Relaxed surfaces of Hg5Ti3Ta22 (P4)

Miller indices refer to the conventional cell with roughly a = 7.4 Å, c = 20.1 Å. A slab's termination, or an adsorbate's site, needn't be the most stable one. Unless it was free, the lattice is the bulk crystal's, which may come from another functional.

A (001) slab (10 Hg, 44 Ta and 6 Ti atoms), relaxed in r2SCAN with the first 30 atoms held:
60
Lattice="7.4113 0 0 0 7.4113 0 0 0 33.0647" pbc="T T F"
Ta 5.188 0.741 12.329
Ta 0.741 2.223 12.329
Ta 3.706 3.706 12.328
Ta 6.67 5.188 12.329
Ta 2.223 6.67 12.329
Ta 0 0 14.003
Ta 2.965 1.482 14.004
Ta 5.929 2.965 14.004
Ta 1.482 4.446 14.004
Ta 4.446 5.929 14.004
Ta 5.188 0.74 15.661
Ta 0.74 2.223 15.661
Ta 3.706 3.706 15.663
Ta 6.671 5.188 15.661
Ta 2.223 6.671 15.661
Ta 0 0 17.294
Ta 2.964 1.483 17.298
Ta 5.929 2.964 17.298
Ta 1.483 4.447 17.298
Ta 4.447 5.929 17.298
Ta 5.187 0.742 18.935
Ta 0.742 2.224 18.935
Ta 3.706 3.706 18.935
Ta 6.669 5.187 18.935
Ta 2.224 6.669 18.935
Ta 0 0 20.632
Ta 2.962 1.481 20.634
Ta 5.93 2.962 20.634
Ta 1.481 4.449 20.634
Ta 4.449 5.93 20.634
Hg 0 0 7.425
Hg 2.964 1.483 7.424
Hg 5.928 2.964 7.424
Hg 1.483 4.447 7.424
Hg 4.447 5.928 7.424
Ti 5.187 0.74 9.163
Ti 0.74 2.224 9.163
Ti 3.706 3.706 9.164
Ti 6.671 5.187 9.163
Ti 2.224 6.671 9.163
Ta 0 0 10.733
Ta 2.964 1.482 10.733
Ta 5.929 2.964 10.733
Ta 1.482 4.447 10.733
Ta 4.447 5.929 10.733
Ta 3.706 3.706 22.246
Ta 5.198 0.746 22.25
Ta 0.746 2.214 22.25
Ta 6.665 5.198 22.25
Ta 2.214 6.665 22.25
Ti 0 0 23.816
Ta 2.999 1.456 23.769
Ta 5.956 2.999 23.769
Ta 1.456 4.413 23.769
Ta 4.413 5.956 23.769
Hg 5.236 0.75 25.603
Hg 0.75 2.175 25.603
Hg 3.706 3.706 25.595
Hg 6.662 5.236 25.603
Hg 2.175 6.662 25.603
